Relaxed point defects in Zn2SbN3 (Cmc21)

Each is one defect in a periodic cell, named by the atoms that it adds and removes. Nearby atoms may have rearranged, and its site needn't be the most stable one. Unless it was free, the lattice is the bulk crystal's, which may come from another functional.

One interstitial Sb atom (N36Sb13Zn24, charge +3), loosely relaxed in r2SCAN+rVV10:
73
Lattice="9.9529 0 0 0 0 -10.7648 4.9765 8.5971 -5.3824" pbc="T T T"
N 5.046 7.744 -14.163
N 11.608 7.646 -14.146
N 8.337 7.66 -14.098
Sb 9.985 6.794 -13.457
Zn 13.268 6.788 -13.534
Zn 6.719 6.677 -13.442
Zn 1.776 1.683 -11.797
N 5.03 3.75 -11.516
Zn 3.333 4.94 -11.517
N 13.268 6.83 -11.497
N 8.288 3.815 -11.375
N 11.53 3.85 -11.371
N 6.625 6.665 -11.439
N 9.971 6.667 -11.425
Sb 5.075 1.804 -10.817
Sb 4.999 7.556 -10.818
Zn 8.236 7.623 -10.753
Zn 8.295 1.922 -10.73
Zn 6.659 4.793 -10.736
Sb 9.86 4.773 -10.748
Zn 11.66 7.678 -10.696
Sb 2.636 3.015 -9.759
N 4.933 7.607 -8.785
N 8.304 7.552 -8.768
N 5.055 1.936 -8.725
N 8.337 1.942 -8.725
N 6.616 4.797 -8.723
N 9.978 4.822 -8.709
N 11.593 7.615 -8.698
N 3.261 4.629 -8.551
N 1.661 2.037 -8.298
Zn 6.737 0.919 -8.061
Zn 13.185 6.621 -8.053
Sb 9.943 6.761 -8.057
Sb 9.923 1.037 -8.049
Zn 8.245 3.823 -8.043
Sb 5.064 3.868 -8.01
Zn 6.684 6.675 -8.035
Zn 3.335 0.847 -7.9
Zn 11.485 3.997 -7.567
N 6.646 0.934 -6.059
N 9.969 0.911 -6.015
N 4.983 3.779 -5.995
N 8.302 3.83 -6.04
N 9.971 6.63 -6.03
N 6.646 6.708 -6.036
N 13.318 6.66 -6.033
N 3.344 0.947 -5.929
N 11.569 3.853 -5.662
Sb 5.026 1.819 -5.429
Zn 8.219 1.945 -5.393
Zn 6.706 4.824 -5.368
Sb 4.999 7.577 -5.435
Zn 11.69 7.639 -5.385
Zn 1.723 1.897 -5.295
Sb 9.858 4.748 -5.293
Zn 8.261 7.65 -5.341
Zn 3.302 4.838 -5.25
N 5.022 1.938 -3.413
N 8.239 1.955 -3.384
N 6.693 4.804 -3.37
N 9.929 4.847 -3.272
N 1.603 1.827 -3.18
N 3.398 4.784 -3.182
Zn 3.403 0.837 -2.862
Zn 11.645 3.811 -2.894
Sb 9.796 0.94 -2.822
Sb 5.102 3.85 -2.783
Zn 6.681 0.909 -2.671
Zn 8.25 3.807 -2.612
N 3.522 0.825 -0.818
N 9.922 0.882 -0.776
N 6.709 0.938 -0.662

One interstitial Sb atom (N36Sb13Zn24, charge +4, atomic moments summing to 0.8 μB), loosely relaxed in r2SCAN+rVV10:
73
Lattice="9.9529 0 0 0 0 -10.7648 4.9765 8.5971 -5.3824" pbc="T T T"
N 5.048 7.734 -14.179
N 8.34 7.648 -14.087
N 11.602 7.654 -14.149
Zn 13.267 6.797 -13.541
Zn 6.722 6.671 -13.436
Sb 9.988 6.786 -13.446
Zn 1.686 1.762 -11.839
N 5.027 3.754 -11.502
Zn 3.312 4.943 -11.54
N 13.272 6.832 -11.508
N 8.302 3.81 -11.376
N 6.646 6.668 -11.433
N 9.981 6.653 -11.413
N 11.564 3.814 -11.324
Sb 5.155 1.82 -10.829
Sb 5.008 7.549 -10.836
Zn 8.313 1.918 -10.738
Zn 6.673 4.802 -10.736
Sb 9.873 4.762 -10.734
Zn 8.242 7.629 -10.721
Zn 11.666 7.677 -10.707
Sb 2.671 2.955 -9.749
N 4.985 1.966 -8.757
N 4.937 7.591 -8.802
N 8.327 1.941 -8.732
N 6.628 4.801 -8.725
N 9.979 4.824 -8.699
N 8.312 7.595 -8.723
N 11.604 7.602 -8.71
N 3.271 4.579 -8.587
N 1.678 2.022 -8.31
Zn 6.728 0.914 -8.055
Sb 9.917 1.022 -8.069
Zn 13.19 6.608 -8.076
Sb 9.951 6.767 -8.056
Zn 8.252 3.822 -8.038
Sb 5.083 3.879 -7.993
Zn 6.693 6.679 -8.034
Zn 3.322 0.805 -7.861
Zn 11.487 3.995 -7.576
N 6.631 0.941 -6.064
N 13.325 6.638 -6.057
N 9.972 0.91 -6.038
N 4.986 3.778 -5.981
N 8.299 3.834 -6.042
N 6.665 6.716 -6.036
N 9.957 6.66 -6.025
N 3.339 0.949 -5.908
N 11.562 3.864 -5.673
Sb 5.004 7.564 -5.452
Sb 5.018 1.818 -5.405
Zn 8.219 1.948 -5.41
Zn 6.714 4.831 -5.359
Zn 11.701 7.606 -5.382
Zn 1.71 1.902 -5.307
Sb 9.85 4.762 -5.3
Zn 8.256 7.679 -5.319
Zn 3.303 4.831 -5.247
N 5.009 1.931 -3.381
N 8.232 1.956 -3.402
N 6.698 4.801 -3.362
N 9.934 4.845 -3.276
N 1.582 1.827 -3.192
N 3.397 4.785 -3.171
Zn 11.645 3.811 -2.958
Zn 3.371 0.872 -2.814
Sb 9.775 0.922 -2.844
Sb 5.105 3.856 -2.779
Zn 6.69 0.896 -2.698
Zn 8.259 3.801 -2.614
N 9.898 0.864 -0.796
N 6.737 0.901 -0.685
N 3.45 0.955 -0.677

N in place of one Zn atom (N37Sb12Zn23, charge +1), loosely relaxed in r2SCAN+rVV10:
72
Lattice="9.9529 0 0 0 0 -10.7648 4.9765 8.5971 -5.3824" pbc="T T T"
N 8.315 7.635 -14.091
N 11.562 7.615 -14.091
N 4.929 7.655 -14.127
Sb 9.952 6.699 -13.462
Zn 6.64 6.685 -13.416
Zn 13.208 6.672 -13.436
N 5.054 3.831 -11.444
N 8.333 3.75 -11.4
N 10.005 6.482 -11.428
N 6.608 6.703 -11.398
N 13.264 6.681 -11.421
N 3.076 1.43 -11.309
N 11.794 3.56 -11.313
Sb 4.946 7.586 -10.782
Zn 8.2 1.847 -10.708
Sb 5.02 1.938 -10.745
Sb 9.982 4.562 -10.741
Zn 6.752 4.829 -10.721
Zn 3.406 4.862 -10.715
Zn 11.652 7.628 -10.719
Zn 8.201 7.676 -10.712
N 2.29 2.372 -10.589
N 2.191 2.297 -9.321
N 8.285 1.845 -8.706
N 5.044 1.996 -8.732
N 3.419 4.826 -8.724
N 6.68 4.784 -8.702
N 9.969 4.789 -8.732
N 11.583 7.609 -8.709
N 4.961 7.668 -8.745
N 8.311 7.7 -8.673
Zn 3.33 0.944 -8.122
Sb 10.044 1.066 -8.147
Sb 5.034 3.928 -8.061
Zn 11.73 3.924 -8.06
Zn 6.676 6.686 -8.052
Sb 9.936 6.753 -8.094
Zn 6.714 0.889 -7.998
Zn 8.24 3.719 -8.019
Zn 13.224 6.691 -8.007
N 9.852 0.882 -6.056
N 3.281 0.956 -6.101
N 11.573 3.781 -6.078
N 9.883 6.625 -6.05
N 6.545 0.919 -5.998
N 4.962 3.776 -6.032
N 8.274 3.808 -6.008
N 13.234 6.643 -6
N 6.568 6.708 -6.041
Sb 4.916 1.831 -5.403
Zn 1.612 1.868 -5.392
Zn 8.191 1.893 -5.366
Sb 9.931 4.661 -5.411
Sb 4.912 7.576 -5.39
Zn 3.229 4.765 -5.334
Zn 6.673 4.809 -5.344
Zn 8.164 7.537 -5.291
Zn 11.624 7.623 -5.337
N 1.548 1.869 -3.38
N 4.91 1.951 -3.353
N 9.969 4.769 -3.358
N 8.255 1.89 -3.35
N 3.303 4.748 -3.303
N 6.627 4.782 -3.328
Zn 6.646 0.92 -2.695
Zn 3.159 1.003 -2.652
Sb 9.876 0.994 -2.685
Zn 11.685 3.7 -2.702
Zn 8.225 3.762 -2.664
Sb 4.981 3.902 -2.73
N 6.504 0.9 -0.676
N 9.796 0.858 -0.69

N in place of one Zn atom (N37Sb12Zn23, charge +3), loosely relaxed in r2SCAN+rVV10:
72
Lattice="9.9529 0 0 0 0 -10.7648 4.9765 8.5971 -5.3824" pbc="T T T"
N 5.009 7.684 -14.183
N 8.349 7.635 -14.082
N 11.608 7.646 -14.099
Sb 9.995 6.716 -13.461
Zn 6.708 6.667 -13.419
Zn 13.215 6.669 -13.436
N 5.016 3.811 -11.449
N 8.314 3.769 -11.423
N 10.036 6.493 -11.423
N 6.655 6.694 -11.412
N 13.295 6.688 -11.432
N 11.729 3.429 -11.164
N 2.966 1.39 -11.14
Zn 8.152 1.87 -10.779
Sb 5.001 7.59 -10.834
Sb 4.979 1.932 -10.727
Sb 9.934 4.589 -10.705
Zn 6.73 4.823 -10.725
Zn 3.415 4.857 -10.71
Zn 11.678 7.638 -10.722
Zn 8.25 7.668 -10.707
N 2.129 2.265 -10.47
N 1.87 2.097 -9.133
N 8.304 1.937 -8.765
N 4.967 7.692 -8.799
N 5.027 1.995 -8.719
N 3.371 4.793 -8.736
N 6.641 4.794 -8.719
N 9.95 4.812 -8.704
N 11.591 7.631 -8.716
N 8.315 7.699 -8.667
Sb 9.937 1.011 -8.233
Zn 3.356 0.924 -8.077
Sb 5.008 3.932 -8.05
Zn 6.68 6.696 -8.075
Zn 13.215 6.689 -8.05
Sb 9.951 6.774 -8.076
Zn 6.7 0.917 -8.012
Zn 8.225 3.805 -8.008
Zn 11.701 3.906 -8.033
N 9.967 0.923 -6.192
N 3.32 0.946 -6.073
N 11.582 3.784 -6.06
N 6.592 6.701 -6.067
N 6.602 0.931 -6.018
N 4.967 3.777 -6.025
N 8.291 3.815 -6.011
N 9.901 6.638 -6.036
N 13.232 6.623 -6.031
Sb 4.92 7.551 -5.468
Sb 4.962 1.831 -5.405
Zn 1.688 1.899 -5.37
Zn 8.226 1.921 -5.376
Sb 9.943 4.677 -5.404
Zn 6.684 4.806 -5.354
Zn 3.235 4.76 -5.334
Zn 8.17 7.528 -5.275
Zn 11.636 7.622 -5.348
N 1.568 1.884 -3.352
N 8.271 1.905 -3.371
N 4.918 1.948 -3.348
N 3.32 4.767 -3.297
N 6.633 4.789 -3.341
N 9.993 4.783 -3.344
Zn 6.657 0.934 -2.698
Zn 3.174 0.991 -2.686
Sb 9.88 1.004 -2.69
Zn 11.703 3.725 -2.72
Zn 8.243 3.786 -2.687
Sb 4.996 3.898 -2.734
N 9.749 0.845 -0.703
N 6.472 0.904 -0.678

N in place of one Zn atom (N37Sb12Zn23, charge -1), loosely relaxed in r2SCAN+rVV10:
72
Lattice="9.9529 0 0 0 0 -10.7648 4.9765 8.5971 -5.3824" pbc="T T T"
N 8.261 7.622 -14.098
N 11.553 7.614 -14.104
N 4.908 7.656 -14.114
Sb 9.919 6.722 -13.486
Zn 6.609 6.668 -13.417
Zn 13.19 6.655 -13.42
N 11.593 4.129 -11.513
N 9.856 6.694 -11.452
N 4.962 3.742 -11.441
N 8.29 3.822 -11.39
N 6.558 6.691 -11.402
N 13.255 6.715 -11.405
Sb 5.041 1.785 -10.825
Sb 9.926 4.743 -10.803
Sb 4.929 7.586 -10.756
Zn 8.178 7.668 -10.758
Zn 8.294 1.924 -10.664
Zn 3.28 4.834 -10.74
Zn 6.668 4.799 -10.743
Zn 11.616 7.638 -10.734
N 2.078 2.156 -10.41
N 2.253 2.278 -9.28
N 5.026 1.945 -8.771
N 8.265 7.626 -8.751
N 8.321 1.857 -8.657
N 3.391 4.827 -8.727
N 6.636 4.769 -8.721
N 9.951 4.832 -8.749
N 11.57 7.631 -8.712
N 4.963 7.685 -8.719
Sb 10.048 1.051 -8.058
Sb 5.004 3.879 -8.106
Sb 9.908 6.786 -8.082
Zn 3.443 0.861 -8.027
Zn 6.728 0.893 -8.023
Zn 8.237 3.75 -8.044
Zn 11.687 4.059 -8.008
Zn 6.66 6.664 -8.028
Zn 13.22 6.712 -8.008
N 3.278 0.984 -6.063
N 4.955 3.757 -6.073
N 11.56 3.766 -6.061
N 9.943 6.588 -6.059
N 6.575 0.939 -6.016
N 9.864 0.894 -5.983
N 8.259 3.801 -6.025
N 13.252 6.631 -6.006
N 6.569 6.662 -6.014
Sb 4.943 1.834 -5.409
Sb 9.911 4.668 -5.42
Zn 3.235 4.756 -5.354
Sb 4.929 7.563 -5.378
Zn 11.656 7.647 -5.355
Zn 1.627 1.88 -5.336
Zn 8.203 1.903 -5.33
Zn 6.659 4.785 -5.33
Zn 8.189 7.615 -5.344
N 4.971 1.946 -3.385
N 3.318 4.754 -3.355
N 9.912 4.801 -3.395
N 1.627 1.897 -3.326
N 8.316 1.9 -3.323
N 6.6 4.761 -3.316
Zn 3.236 0.931 -2.654
Zn 11.648 3.777 -2.656
Sb 4.952 3.873 -2.711
Zn 6.704 0.931 -2.644
Sb 9.946 1.015 -2.64
Zn 8.214 3.771 -2.642
N 3.593 0.73 -0.761
N 9.834 0.839 -0.663
N 6.716 0.952 -0.632

N in place of one Zn atom (N37Sb12Zn23, charge +2, atomic moments summing to 0.8 μB), loosely relaxed in r2SCAN+rVV10:
72
Lattice="9.9529 0 0 0 0 -10.7648 4.9765 8.5971 -5.3824" pbc="T T T"
N 4.96 7.659 -14.15
N 8.327 7.639 -14.09
N 11.583 7.633 -14.094
Sb 9.97 6.71 -13.464
Zn 6.675 6.674 -13.415
Zn 13.204 6.663 -13.432
N 5.045 3.824 -11.449
N 8.326 3.758 -11.412
N 10.014 6.494 -11.427
N 6.634 6.701 -11.403
N 13.273 6.68 -11.423
N 3.044 1.423 -11.257
N 11.768 3.521 -11.267
Sb 4.972 7.572 -10.8
Sb 5.008 1.937 -10.743
Zn 8.176 1.857 -10.743
Sb 9.962 4.578 -10.731
Zn 6.747 4.827 -10.725
Zn 3.404 4.852 -10.718
Zn 11.661 7.635 -10.72
Zn 8.228 7.676 -10.708
N 2.228 2.333 -10.543
N 2.056 2.216 -9.249
N 4.96 7.679 -8.766
N 8.274 1.889 -8.733
N 5.039 2.001 -8.731
N 3.4 4.814 -8.733
N 6.661 4.796 -8.711
N 9.959 4.802 -8.724
N 11.587 7.62 -8.712
N 8.311 7.71 -8.666
Sb 9.951 1.016 -8.158
Zn 3.346 0.942 -8.115
Sb 5.023 3.935 -8.053
Zn 11.718 3.922 -8.057
Zn 6.679 6.697 -8.061
Sb 9.941 6.765 -8.087
Zn 6.687 0.901 -8.002
Zn 8.233 3.767 -8.024
Zn 13.217 6.691 -8.021
N 9.891 0.891 -6.097
N 3.297 0.95 -6.1
N 11.58 3.772 -6.079
N 6.578 6.7 -6.052
N 6.573 0.927 -6.006
N 4.965 3.775 -6.028
N 8.287 3.809 -6.016
N 9.896 6.625 -6.045
N 13.231 6.629 -6.01
Sb 4.934 1.831 -5.405
Zn 1.651 1.878 -5.378
Zn 8.202 1.913 -5.358
Sb 9.943 4.663 -5.407
Zn 6.683 4.802 -5.352
Sb 4.916 7.56 -5.429
Zn 3.23 4.756 -5.336
Zn 8.17 7.514 -5.283
Zn 11.628 7.62 -5.341
N 1.556 1.875 -3.369
N 4.913 1.949 -3.351
N 8.262 1.895 -3.353
N 3.313 4.755 -3.303
N 6.635 4.785 -3.337
N 9.986 4.777 -3.349
Zn 6.648 0.925 -2.696
Sb 9.879 0.998 -2.679
Zn 11.7 3.707 -2.688
Zn 8.236 3.773 -2.676
Sb 4.993 3.899 -2.732
Zn 3.162 1.007 -2.64
N 6.498 0.9 -0.676
N 9.781 0.851 -0.687

Zn in place of one N atom (N35Sb12Zn25, charge +1), loosely relaxed in r2SCAN+rVV10:
72
Lattice="9.9529 0 0 0 0 -10.7648 4.9765 8.5971 -5.3824" pbc="T T T"
N 4.979 7.675 -14.219
N 8.3 7.638 -14.1
N 11.614 7.642 -14.091
Sb 9.956 6.812 -13.453
Zn 6.657 6.677 -13.417
Zn 13.259 6.678 -13.414
N 4.974 3.773 -11.465
N 8.293 3.901 -11.422
N 11.621 3.902 -11.422
N 6.552 6.74 -11.415
N 9.955 6.669 -11.425
N 13.363 6.752 -11.411
Zn 1.75 1.97 -10.878
Zn 8.202 1.97 -10.881
Sb 4.975 1.843 -10.796
Sb 9.955 4.725 -10.794
Zn 8.204 7.617 -10.767
Zn 11.708 7.626 -10.767
Zn 3.305 4.871 -10.747
Zn 6.65 4.865 -10.748
Sb 4.988 7.805 -10.748
N 1.686 1.941 -8.915
N 8.266 1.941 -8.921
N 4.979 1.95 -8.76
N 8.31 7.631 -8.751
N 11.601 7.632 -8.752
N 3.329 4.771 -8.725
N 6.625 4.765 -8.726
N 9.957 4.815 -8.749
N 4.978 7.619 -8.654
Sb 9.951 1.06 -8.333
Zn 3.215 0.958 -8.123
Zn 6.743 0.963 -8.116
Zn 8.233 3.766 -8.132
Zn 11.678 3.766 -8.124
Sb 4.977 3.889 -8.135
Zn 6.706 6.648 -8.059
Zn 13.206 6.654 -8.054
Sb 9.956 6.755 -8.139
Zn 9.937 2.145 -6.153
N 3.325 0.938 -6.083
N 6.623 0.947 -6.076
N 4.969 3.753 -6.09
N 9.952 6.668 -6.09
N 8.421 3.696 -6.028
N 11.475 3.685 -6.028
N 6.652 6.641 -6.042
N 13.244 6.638 -6.034
Sb 4.97 1.815 -5.466
Sb 4.974 7.513 -5.467
Zn 3.276 4.768 -5.376
Zn 6.662 4.771 -5.378
Sb 9.951 4.811 -5.361
Zn 8.216 7.673 -5.341
Zn 11.684 7.677 -5.333
Zn 2.099 1.99 -5.039
Zn 7.826 2.019 -5.024
N 4.977 1.942 -3.425
N 3.339 4.768 -3.37
N 6.618 4.765 -3.371
N 9.958 4.865 -3.353
N 1.653 1.926 -3.187
N 8.308 1.924 -3.185
Sb 9.957 0.956 -2.695
Sb 4.978 3.877 -2.734
Zn 3.314 0.884 -2.639
Zn 6.643 0.885 -2.638
Zn 8.246 3.871 -2.633
Zn 11.668 3.87 -2.635
N 3.359 0.935 -0.667
N 6.589 0.936 -0.667
N 9.95 0.871 -0.688

Zn in place of one N atom (N35Sb12Zn25, charge -1), loosely relaxed in r2SCAN+rVV10:
72
Lattice="9.9529 0 0 0 0 -10.7648 4.9765 8.5971 -5.3824" pbc="T T T"
N 4.983 7.688 -14.263
N 8.307 7.618 -14.094
N 11.607 7.621 -14.092
Sb 9.957 6.743 -13.489
Zn 6.643 6.674 -13.439
Zn 13.273 6.677 -13.441
N 4.971 3.716 -11.453
N 8.323 3.838 -11.418
N 11.593 3.843 -11.414
N 6.627 6.584 -11.424
N 9.956 6.641 -11.45
N 13.297 6.606 -11.425
Zn 1.697 1.911 -10.869
Zn 8.246 1.911 -10.868
Sb 4.972 1.793 -10.774
Sb 9.954 4.704 -10.782
Sb 4.993 7.544 -10.799
Zn 8.203 7.612 -10.762
Zn 11.71 7.618 -10.761
Zn 6.681 4.739 -10.738
Zn 3.275 4.758 -10.74
N 1.656 1.911 -8.884
N 8.294 1.907 -8.885
N 4.977 1.925 -8.736
N 3.34 4.746 -8.732
N 6.615 4.74 -8.732
N 9.955 4.784 -8.745
N 4.981 7.592 -8.695
N 8.326 7.597 -8.745
N 11.584 7.597 -8.746
Sb 9.952 1.044 -8.178
Zn 3.202 0.934 -8.095
Zn 6.75 0.937 -8.089
Zn 8.223 3.732 -8.092
Zn 11.685 3.739 -8.096
Sb 4.977 3.868 -8.111
Zn 6.696 6.634 -8.063
Zn 13.219 6.642 -8.067
Sb 9.955 6.708 -8.093
N 4.968 3.739 -6.071
N 8.209 3.935 -6.078
N 11.677 3.92 -6.08
N 9.952 6.583 -6.059
N 6.616 6.713 -6.064
N 13.279 6.716 -6.063
N 3.284 0.951 -6.043
N 6.657 0.956 -6.038
Zn 9.951 1.424 -5.751
Sb 4.97 1.791 -5.451
Sb 4.973 7.635 -5.513
Sb 9.944 4.626 -5.434
Zn 3.327 4.879 -5.362
Zn 6.608 4.879 -5.359
Zn 8.243 7.615 -5.345
Zn 11.655 7.62 -5.345
Zn 2.08 2.236 -5.104
Zn 7.877 2.232 -5.111
N 4.972 1.923 -3.413
N 3.353 4.761 -3.355
N 6.6 4.76 -3.354
N 9.957 4.805 -3.392
N 1.744 1.93 -3.184
N 8.202 1.933 -3.184
Sb 9.948 1.013 -2.898
Sb 4.976 3.852 -2.721
Zn 3.309 0.852 -2.627
Zn 6.637 0.856 -2.633
Zn 8.241 3.858 -2.634
Zn 11.67 3.856 -2.631
N 9.948 0.936 -0.833
N 3.351 0.9 -0.638
N 6.589 0.902 -0.643

Zn in place of one N atom (N35Sb12Zn25, charge +2, atomic moments summing to 0.7 μB), loosely relaxed in r2SCAN+rVV10:
72
Lattice="9.9529 0 0 0 0 -10.7648 4.9765 8.5971 -5.3824" pbc="T T T"
N 8.308 7.635 -14.085
N 11.585 7.615 -14.112
N 4.974 7.718 -14.132
Sb 9.956 6.745 -13.454
Zn 6.663 6.671 -13.434
Zn 13.231 6.707 -13.438
Zn 1.678 1.764 -11.521
N 4.984 3.752 -11.441
N 8.311 3.793 -11.377
N 9.959 6.605 -11.419
N 6.609 6.666 -11.424
N 13.261 6.708 -11.425
N 11.624 3.758 -11.262
Sb 5.035 1.815 -10.805
Zn 3.338 4.858 -10.823
Sb 4.97 7.566 -10.828
Zn 8.221 7.63 -10.754
Zn 8.242 1.9 -10.694
Sb 9.931 4.688 -10.747
Zn 6.688 4.791 -10.736
Zn 11.648 7.652 -10.716
Zn 2.399 2.724 -9.437
N 5.035 1.945 -8.755
N 4.935 7.621 -8.781
N 8.346 1.887 -8.694
N 3.316 4.657 -8.747
N 6.622 4.78 -8.719
N 9.947 4.833 -8.705
N 8.269 7.617 -8.745
N 11.569 7.611 -8.701
Sb 10.085 1.112 -8.11
Sb 5.028 3.868 -8.061
Zn 13.199 6.664 -8.051
Sb 9.902 6.783 -8.067
Zn 3.426 0.863 -7.98
Zn 6.766 0.883 -8.036
Zn 8.228 3.765 -8.031
Zn 6.662 6.664 -8.03
Zn 11.619 4.247 -7.728
N 6.584 0.927 -6.038
N 9.926 0.907 -6.022
N 3.296 0.959 -6.009
N 4.947 3.77 -6.039
N 8.26 3.819 -6.018
N 9.932 6.617 -6.034
N 13.274 6.64 -6.039
N 6.606 6.69 -6.024
N 11.55 3.814 -5.876
Sb 4.967 1.83 -5.408
Zn 8.201 1.913 -5.399
Sb 4.952 7.545 -5.393
Zn 11.659 7.622 -5.354
Zn 1.671 1.89 -5.291
Sb 9.864 4.702 -5.334
Zn 3.264 4.792 -5.28
Zn 6.663 4.805 -5.336
Zn 8.225 7.632 -5.331
N 8.231 1.926 -3.378
N 4.958 1.952 -3.379
N 3.326 4.777 -3.278
N 6.615 4.773 -3.328
N 9.928 4.802 -3.305
N 1.58 1.875 -3.208
Zn 3.3 0.897 -2.758
Sb 9.816 0.954 -2.797
Zn 6.657 0.918 -2.67
Zn 11.651 3.823 -2.686
Sb 4.984 3.883 -2.712
Zn 8.208 3.785 -2.622
N 9.874 0.85 -0.755
N 3.414 0.892 -0.692
N 6.65 0.917 -0.655

Zn in place of one Sb atom (N36Sb11Zn25, charge -3), loosely relaxed in r2SCAN+rVV10:
72
Lattice="9.9529 0 0 0 0 -10.7648 4.9765 8.5971 -5.3824" pbc="T T T"
N 4.977 7.648 -14.122
N 8.317 7.625 -14.111
N 11.593 7.623 -14.109
Zn 6.637 6.717 -13.451
Zn 13.274 6.715 -13.451
Sb 9.954 6.751 -13.488
N 4.976 3.764 -11.449
N 8.305 3.831 -11.43
N 11.599 3.828 -11.428
N 9.953 6.628 -11.447
N 6.607 6.685 -11.419
N 13.296 6.684 -11.416
Sb 4.974 1.826 -10.787
Sb 9.953 4.685 -10.788
Sb 4.975 7.654 -10.846
Zn 8.223 7.654 -10.755
Zn 11.681 7.655 -10.754
Zn 1.694 1.919 -10.659
Zn 8.252 1.921 -10.66
Zn 3.262 4.807 -10.733
Zn 6.69 4.809 -10.733
N 4.981 1.945 -8.759
N 9.962 4.827 -8.758
N 4.982 7.674 -8.773
N 1.65 1.903 -8.732
N 8.31 1.899 -8.734
N 3.342 4.787 -8.714
N 6.627 4.784 -8.714
N 8.314 7.637 -8.731
N 11.603 7.639 -8.728
Zn 3.171 0.941 -8.07
Zn 6.789 0.942 -8.068
Zn 9.96 1.051 -8.103
Zn 8.246 3.697 -8.064
Zn 11.673 3.702 -8.065
Sb 4.984 3.879 -8.124
Sb 9.958 6.75 -8.116
Zn 6.671 6.673 -8.042
Zn 13.248 6.674 -8.041
N 4.976 3.769 -6.079
N 9.951 6.639 -6.078
N 3.332 0.948 -6.034
N 6.615 0.947 -6.031
N 9.948 0.938 -6.03
N 8.295 3.841 -6.028
N 11.609 3.838 -6.027
N 6.6 6.708 -6.039
N 13.301 6.707 -6.036
Sb 4.974 1.83 -5.433
Zn 1.655 1.898 -5.418
Zn 8.29 1.9 -5.416
Sb 9.952 4.698 -5.429
Zn 3.266 4.82 -5.362
Zn 6.685 4.823 -5.362
Zn 8.221 7.667 -5.363
Zn 11.68 7.668 -5.362
Sb 4.975 7.607 -5.327
N 1.645 1.906 -3.356
N 8.315 1.908 -3.355
N 4.979 1.961 -3.389
N 9.957 4.815 -3.385
N 3.332 4.765 -3.338
N 6.627 4.766 -3.339
Zn 3.259 0.938 -2.68
Zn 6.7 0.942 -2.679
Sb 9.956 1.006 -2.734
Zn 8.245 3.787 -2.675
Zn 11.667 3.787 -2.674
Sb 4.98 3.895 -2.723
N 9.949 0.912 -0.71
N 3.335 0.958 -0.674
N 6.612 0.959 -0.673

Zn in place of one Sb atom (N36Sb11Zn25, charge -2, atomic moments summing to 0.8 μB), relaxed in r2SCAN+rVV10:
72
Lattice="9.9529 0 0 0 0 -10.7648 4.9765 8.5971 -5.3824" pbc="T T T"
N 4.987 7.648 -14.123
N 8.312 7.632 -14.112
N 11.607 7.634 -14.113
Sb 9.959 6.769 -13.49
Zn 6.645 6.698 -13.447
Zn 13.274 6.702 -13.447
N 4.975 3.763 -11.451
N 9.956 6.641 -11.45
N 8.309 3.829 -11.428
N 11.595 3.825 -11.422
N 6.613 6.681 -11.417
N 13.297 6.684 -11.416
Sb 4.975 1.829 -10.79
Sb 9.952 4.7 -10.795
Sb 4.98 7.639 -10.836
Zn 8.224 7.659 -10.753
Zn 11.686 7.662 -10.754
Zn 1.672 1.911 -10.691
Zn 8.267 1.918 -10.691
Zn 3.261 4.804 -10.742
Zn 6.689 4.803 -10.741
N 8.357 1.921 -8.751
N 9.953 4.835 -8.761
N 4.98 7.667 -8.769
N 1.606 1.922 -8.747
N 4.977 1.936 -8.749
N 3.325 4.765 -8.717
N 6.622 4.773 -8.718
N 8.311 7.642 -8.729
N 11.604 7.642 -8.73
Zn 3.153 0.929 -8.06
Zn 6.806 0.933 -8.059
Zn 9.941 0.978 -8.063
Zn 8.254 3.729 -8.066
Zn 11.643 3.733 -8.06
Sb 4.977 3.882 -8.114
Sb 9.957 6.76 -8.115
Zn 6.676 6.669 -8.044
Zn 13.239 6.668 -8.045
N 4.974 3.771 -6.074
N 9.953 6.647 -6.076
N 9.956 0.929 -6.036
N 3.329 0.955 -6.039
N 6.627 0.958 -6.04
N 8.3 3.84 -6.032
N 11.602 3.838 -6.029
N 6.604 6.702 -6.04
N 13.3 6.701 -6.04
Sb 4.977 1.833 -5.435
Zn 1.657 1.907 -5.403
Zn 8.299 1.909 -5.405
Sb 9.951 4.706 -5.425
Zn 3.262 4.815 -5.36
Zn 6.688 4.818 -5.361
Zn 8.222 7.662 -5.364
Zn 11.682 7.664 -5.367
Sb 4.975 7.59 -5.333
N 1.645 1.909 -3.351
N 8.318 1.909 -3.353
N 4.979 1.953 -3.389
N 9.959 4.832 -3.382
N 3.331 4.764 -3.34
N 6.629 4.761 -3.341
Zn 3.257 0.941 -2.674
Zn 6.704 0.944 -2.676
Sb 9.957 1.003 -2.737
Zn 8.248 3.791 -2.675
Zn 11.665 3.792 -2.671
Sb 4.98 3.892 -2.728
N 9.95 0.902 -0.71
N 3.327 0.963 -0.657
N 6.62 0.963 -0.662
